Relaxed structures from a DFT study of interstitial F in amorphous In-Ga-Zn oxide (In:Ga:Zn = 1:1:4)

They can include metastable forms and reference structures, such as a clean host or a free molecule. Learned potentials proposed many of the starting structures, and made any amorphous part.

A periodic cell (FGa12In12O84Zn48, charge -1), relaxed in r2SCAN:
157
Lattice="12.5053 0 0 0 12.5053 0 0 0 12.5053" pbc="T T T"
O 1.264 1.872 0.236
O 0.554 7.727 0.203
Zn 11.164 7.281 0.378
Zn 3.532 8.523 0.524
Ga 3.708 5.185 0.564
In 7.835 5.512 0.599
O 9.963 5.668 0.616
O 5.316 11.026 0.579
O 5.452 8.057 0.783
O 10.536 12.175 0.794
O 1.81 5.205 0.927
Zn 6.661 9.652 0.858
O 6.01 2.796 1.138
O 0.558 11.159 1.214
Ga 7.477 1.71 1.25
In 10.82 1.784 1.274
Zn 0.905 9.31 1.318
Zn 1.237 3.442 1.395
Zn 1.452 0.366 1.533
O 8.967 2.676 1.746
O 3.281 0.72 1.989
O 11.828 3.53 2.115
Zn 1.205 6.668 2.062
O 2.429 8.361 2.111
In 5.039 12.205 2.179
Zn 10.726 5.086 2.376
O 4.323 5.254 2.362
O 11.726 6.774 2.352
Zn 5.942 4.14 2.516
O 7.117 5.909 2.47
Zn 5.494 7.022 2.47
O 6.955 0.581 2.688
O 12.343 0.902 2.682
O 7.104 9.444 2.682
In 11.451 11.49 2.777
O 12.089 9.461 3.189
O 1.945 3.183 3.331
Ga 11.128 7.916 3.637
O 9.535 11.199 3.573
Zn 8.859 3.258 3.673
Zn 2.935 1.518 3.752
O 9.311 8.024 3.789
Ga 8.52 9.703 3.792
Zn 3.13 4.696 3.889
Zn 2.947 8.032 3.95
In 12.437 2.72 3.952
O 6.941 3.392 3.989
O 9.668 5.005 4.031
O 1.891 6.305 3.983
Zn 8.236 6.324 4.031
O 4.909 11.274 4.01
Zn 8.621 0.304 4.07
O 9.971 1.733 4.143
O 4.894 7.88 4.128
Zn 5.794 9.597 4.121
Zn 6.181 1.601 4.252
O 4.454 2.206 4.697
O 2.285 0.056 4.908
Zn 0.504 9.761 4.937
O 12.241 4.458 5.206
O 11.936 7.408 5.219
Zn 3.442 11.04 5.207
O 12.074 11.461 5.223
Ga 0.669 6.03 5.344
O 2.366 9.341 5.291
O 7.409 10.044 5.309
Zn 5.971 4.187 5.489
O 4.215 5.163 5.521
O 6.953 5.929 5.502
O 7.363 0.737 5.559
O 12.415 1.804 5.84
Ga 0.789 0.169 5.938
Zn 5.157 6.965 5.865
Zn 10.444 1.709 6.024
Zn 10.399 4.897 5.964
O 9.905 9.383 6.402
Zn 4.191 2.157 6.568
Zn 10.654 11.159 6.615
In 6.457 11.733 6.643
O 9.515 3.303 6.788
O 4.651 10.731 6.848
Zn 11.068 7.936 6.88
Ga 8.186 9.216 6.868
F 0.293 9.253 6.909
O 6.034 3.009 7.046
O 2.302 3.117 7.002
O 1.587 6.371 6.956
O 9.545 6.402 7.01
O 9.704 0.323 7.117
Zn 3.04 4.912 7.057
Zn 0.31 3.32 7.177
Ga 7.712 6.238 7.163
O 6.951 7.918 7.238
O 4.233 7.801 7.424
In 2.26 8.543 7.356
In 7.923 1.931 7.451
O 1.369 0.017 7.681
O 11.931 4.918 7.852
O 3.991 0.951 8.048
O 7.332 10.362 8.002
Zn 3.346 11.657 8.018
O 6.785 0.425 8.437
Zn 2.147 1.677 8.352
O 11.339 11.006 8.435
In 5.56 9.168 8.491
O 7.081 5.28 8.561
Zn 10.4 3.64 8.656
Zn 5.636 3.982 8.706
Ga 0.528 6.188 8.733
O 11.726 7.595 8.735
O 2.374 10.194 8.72
O 11.837 2.257 8.759
O 3.899 4.904 8.862
Zn 10.014 6.689 8.993
In 10.489 0.441 9.145
Zn 0.632 11.372 9.13
O 9.057 2.128 9.278
Zn 3.812 6.799 9.259
O 1.97 7.531 9.32
O 9.091 8.413 9.39
Zn 5.238 0.977 9.573
Zn 7.472 11.418 9.669
In 10.944 9.447 9.809
O 9.895 5.074 9.936
O 5.283 7.742 10.031
O 5.559 10.759 9.95
O 2.097 2.343 10.109
O 6.032 2.702 10.14
Zn 2.708 4.175 10.234
Zn 7.938 5.302 10.21
O 9.3 11.571 10.248
O 1.014 5.193 10.278
Zn 1.913 9.194 10.428
O 12.208 0.178 10.525
O 0.206 10.084 10.732
In 0.151 2.197 10.766
Zn 7.92 2.163 10.796
O 4.133 0.383 11.1
Ga 8.6 8.51 11.206
Ga 4.489 11.106 11.427
O 7.592 6.965 11.521
O 8.066 4.002 11.671
Zn 10.123 4.291 11.709
Zn 1.489 6.413 11.677
Ga 5.563 7.068 11.684
O 3.144 9.867 11.731
O 10.352 8.572 11.769
Zn 3.035 1.726 11.866
O 11.018 2.668 11.897
Zn 5.618 3.425 11.856
O 3.622 3.666 11.962
O 3.487 6.73 11.97
O 7.883 10.004 11.97
Zn 12.098 11.493 12.034
O 7.819 0.833 12.195
Zn 8.952 11.71 12.166
O 5.694 5.359 12.427

A periodic cell (FGa12In12O84Zn48, charge -1), relaxed in HSE06:
157
Lattice="12.5053 0 0 0 12.5053 0 0 0 12.5053" pbc="T T T"
O 1.267 1.86 0.238
O 0.553 7.717 0.216
Zn 11.164 7.276 0.393
Zn 3.53 8.521 0.517
Ga 3.71 5.185 0.559
In 7.842 5.534 0.593
O 9.96 5.666 0.629
O 5.336 11.045 0.56
O 5.449 8.061 0.773
O 10.534 12.188 0.796
O 1.816 5.195 0.929
Zn 6.659 9.657 0.857
O 6.017 2.802 1.139
O 0.543 11.156 1.212
Ga 7.472 1.71 1.259
In 10.82 1.784 1.286
Zn 0.899 9.309 1.329
Zn 1.232 3.434 1.396
Zn 1.441 0.362 1.54
O 8.972 2.65 1.757
O 3.274 0.709 1.997
O 11.829 3.52 2.14
Zn 1.208 6.667 2.058
O 2.428 8.365 2.106
In 5.024 12.203 2.157
Zn 10.733 5.085 2.386
O 4.327 5.255 2.351
O 11.726 6.778 2.363
Zn 5.952 4.148 2.505
O 7.126 5.908 2.458
Zn 5.501 7.022 2.458
O 6.923 0.58 2.684
O 12.324 0.896 2.692
O 7.117 9.401 2.673
In 11.432 11.489 2.749
O 12.078 9.475 3.198
O 1.95 3.178 3.333
O 9.527 11.183 3.54
Ga 11.135 7.923 3.641
Zn 8.855 3.243 3.678
Zn 2.946 1.512 3.757
O 9.321 8.02 3.797
Ga 8.522 9.687 3.778
Zn 3.131 4.709 3.878
Zn 2.944 8.042 3.943
O 4.86 11.218 3.932
In 12.463 2.724 3.958
O 6.933 3.397 3.99
O 9.663 4.991 4.032
O 1.889 6.307 3.986
Zn 8.239 6.314 4.028
Zn 8.604 0.276 4.066
O 4.89 7.872 4.119
Zn 5.802 9.588 4.1
O 9.933 1.706 4.155
Zn 6.191 1.605 4.26
O 4.459 2.172 4.718
O 2.266 0.057 4.908
Zn 0.496 9.781 4.947
O 12.248 4.462 5.202
O 11.934 7.404 5.217
Zn 3.432 11.043 5.173
Ga 0.669 6.035 5.344
O 2.355 9.338 5.29
O 7.408 10.046 5.287
O 12.068 11.467 5.256
Zn 5.985 4.19 5.5
O 4.219 5.153 5.522
O 6.957 5.938 5.514
O 7.354 0.716 5.57
O 12.408 1.812 5.83
Ga 0.781 0.179 5.942
Zn 5.149 6.958 5.852
Zn 10.438 1.696 6.019
Zn 10.398 4.882 5.962
O 9.894 9.384 6.405
Zn 4.195 2.169 6.583
Zn 10.66 11.149 6.646
In 6.439 11.743 6.659
O 9.513 3.29 6.792
Ga 8.173 9.232 6.841
O 4.637 10.772 6.812
Zn 11.052 7.93 6.869
F 0.295 9.243 6.912
O 2.292 3.121 7.016
O 1.593 6.372 6.95
O 9.547 6.394 7.011
O 9.711 0.322 7.136
O 6.052 3.012 7.055
Zn 3.039 4.91 7.057
Zn 0.3 3.323 7.179
Ga 7.718 6.248 7.17
O 6.969 7.926 7.249
In 2.269 8.556 7.348
O 4.244 7.828 7.416
In 7.929 1.921 7.457
O 1.357 0.03 7.682
O 11.935 4.924 7.854
O 7.314 10.363 7.984
Zn 3.338 11.67 7.995
O 3.98 0.966 8.061
O 6.772 0.433 8.429
Zn 2.143 1.683 8.362
In 5.582 9.146 8.502
O 11.312 10.981 8.474
O 7.095 5.299 8.571
Zn 10.395 3.63 8.659
Zn 5.656 3.998 8.708
Ga 0.546 6.193 8.718
O 11.737 7.585 8.725
O 2.364 10.208 8.694
O 11.83 2.252 8.777
O 3.906 4.907 8.857
Zn 10.037 6.666 8.983
Zn 0.613 11.371 9.117
In 10.472 0.436 9.155
Zn 3.812 6.804 9.245
O 9.047 2.127 9.277
O 1.983 7.552 9.293
O 9.127 8.399 9.417
Zn 5.23 1.004 9.573
Zn 7.46 11.428 9.651
In 10.993 9.387 9.813
O 9.897 5.066 9.944
O 5.56 10.734 9.942
O 5.291 7.726 10.028
O 2.072 2.351 10.12
O 6.035 2.717 10.147
Zn 2.709 4.175 10.228
Zn 7.948 5.317 10.223
O 1.038 5.224 10.262
O 9.257 11.629 10.255
Zn 1.94 9.22 10.405
O 12.187 0.172 10.524
O 0.22 10.079 10.729
In 0.138 2.171 10.773
Zn 7.917 2.168 10.801
O 4.132 0.379 11.094
Ga 8.628 8.517 11.219
Ga 4.5 11.109 11.417
O 7.604 6.979 11.531
O 8.066 4.015 11.686
Zn 10.117 4.286 11.72
Zn 1.494 6.411 11.689
Ga 5.568 7.072 11.685
O 3.163 9.87 11.723
O 10.377 8.578 11.78
Zn 3.031 1.731 11.856
O 11.052 2.687 11.931
Zn 5.625 3.441 11.864
O 3.631 3.671 11.957
O 3.49 6.727 11.972
O 7.912 9.994 11.995
Zn 12.09 11.481 12.028
O 7.806 0.846 12.206
Zn 8.938 11.725 12.17
O 5.704 5.372 12.427

A periodic cell (Ga12In12O84Zn48), relaxed in r2SCAN:
156
Lattice="12.5053 0 0 0 12.5053 0 0 0 12.5053" pbc="T T T"
O 1.242 1.836 0.231
O 0.506 7.781 0.17
Zn 11.138 7.327 0.409
Ga 3.694 5.156 0.597
In 7.823 5.464 0.594
O 9.949 5.698 0.574
Zn 3.504 8.482 0.562
O 5.343 11.064 0.623
O 5.434 8.035 0.795
O 10.513 12.162 0.75
Zn 6.636 9.628 0.88
O 1.786 5.194 0.989
O 6.01 2.76 1.123
Ga 7.473 1.665 1.215
In 10.835 1.763 1.208
O 0.52 11.135 1.222
Zn 1.215 3.402 1.398
Zn 0.877 9.284 1.373
Zn 1.449 0.336 1.534
O 8.97 2.637 1.681
O 3.256 0.634 2.099
O 11.806 3.526 2.115
O 2.391 8.27 2.137
Zn 1.177 6.626 2.173
Zn 10.708 5.09 2.305
In 5.052 12.182 2.268
O 4.297 5.212 2.395
O 11.719 6.768 2.362
Zn 5.917 4.087 2.52
O 7.094 5.861 2.455
Zn 5.48 6.978 2.467
O 12.317 0.89 2.645
O 6.995 0.558 2.676
O 7.075 9.486 2.701
In 11.488 11.452 2.829
O 12.13 9.39 3.272
O 1.879 3.192 3.369
Zn 8.826 3.209 3.592
O 9.551 11.156 3.563
Ga 11.122 7.866 3.711
O 9.289 7.985 3.735
Zn 2.913 1.559 3.79
Ga 8.524 9.666 3.788
In 12.346 2.684 3.937
Zn 3.083 4.69 3.924
O 9.631 4.959 3.941
Zn 8.637 0.277 4.005
O 6.935 3.342 3.978
Zn 8.202 6.306 4.007
Zn 2.95 8.044 3.978
O 9.961 1.726 4.124
O 1.837 6.302 4.138
O 4.908 7.851 4.115
Zn 5.785 9.572 4.165
O 5.094 11.366 4.175
Zn 6.204 1.541 4.265
O 4.492 2.213 4.685
Zn 0.614 9.761 4.978
O 2.381 0.17 5.088
O 12.108 11.47 5.146
O 2.572 9.499 5.18
O 11.669 7.077 5.279
O 7.457 9.954 5.346
Zn 3.557 11.184 5.317
Zn 5.902 4.095 5.465
O 12.185 4.335 5.493
O 6.916 5.852 5.476
Ga 0.597 5.96 5.467
O 7.402 0.679 5.559
O 4.173 5.124 5.551
O 12.355 1.741 5.766
Zn 10.251 4.864 5.814
Zn 5.129 6.892 5.827
Ga 0.786 0.156 5.957
Zn 10.405 1.654 6.01
O 9.968 9.297 6.369
Zn 4.168 2.003 6.543
Zn 10.736 11.079 6.553
In 6.546 11.61 6.592
O 9.442 3.24 6.772
O 0.493 9.088 6.765
Zn 11.37 8.111 6.937
Ga 8.277 9.121 6.901
O 4.737 10.627 6.941
O 2.379 2.963 6.976
O 9.523 6.211 7.04
O 9.741 0.232 7.1
O 6.01 2.936 7.05
Zn 0.42 3.183 7.054
Zn 3.025 4.778 7.087
Ga 7.694 6.113 7.135
O 1.351 5.928 7.186
O 7.024 7.831 7.24
In 2.427 8.899 7.327
In 7.868 1.851 7.421
O 4.224 7.776 7.381
O 0.997 0.2 7.755
O 7.395 10.275 8.035
O 4.021 0.874 8.1
O 6.792 0.334 8.449
Zn 2.199 1.533 8.382
O 11.3 10.857 8.42
In 5.671 9.035 8.457
Zn 3.912 11.518 8.525
Zn 10.164 3.542 8.627
O 7.032 5.239 8.57
O 11.981 2.939 8.696
Zn 5.608 3.943 8.683
O 11.743 7.497 8.819
O 2.404 10.416 8.825
O 3.891 4.885 8.876
Ga 0.793 6.503 8.899
Zn 9.979 6.68 8.912
In 10.355 0.211 9.134
Zn 0.599 11.357 9.062
Zn 3.859 6.785 9.179
O 9.077 1.978 9.268
O 2.129 7.742 9.284
O 9.095 8.36 9.403
Zn 5.293 1.04 9.602
Zn 7.409 11.333 9.702
O 9.888 5.039 9.842
In 10.914 9.422 9.9
O 5.388 10.759 9.877
O 5.295 7.714 10.037
O 2.084 2.343 10.095
O 6.073 2.719 10.151
Zn 2.697 4.174 10.244
Zn 7.921 5.327 10.198
O 1.068 5.312 10.283
O 9.262 11.376 10.279
O 12.046 0.283 10.432
Zn 1.929 9.328 10.484
In 0.099 2.281 10.636
O 0.185 10.171 10.742
Zn 7.952 2.173 10.81
O 4.146 0.394 11.105
Ga 8.545 8.486 11.203
O 7.568 6.928 11.521
Ga 4.479 11.126 11.505
O 8.103 4 11.633
Zn 10.146 4.349 11.654
Ga 5.534 7.035 11.701
Zn 2.978 1.707 11.833
Zn 1.475 6.4 11.817
O 10.273 8.627 11.835
O 3.143 9.894 11.835
O 11.062 2.745 11.882
Zn 5.577 3.401 11.861
O 7.734 9.978 11.885
O 3.587 3.652 11.977
O 3.479 6.706 12.008
Zn 12.048 11.561 12.018
O 7.804 0.789 12.151
Zn 8.911 11.648 12.185
O 5.677 5.324 12.442
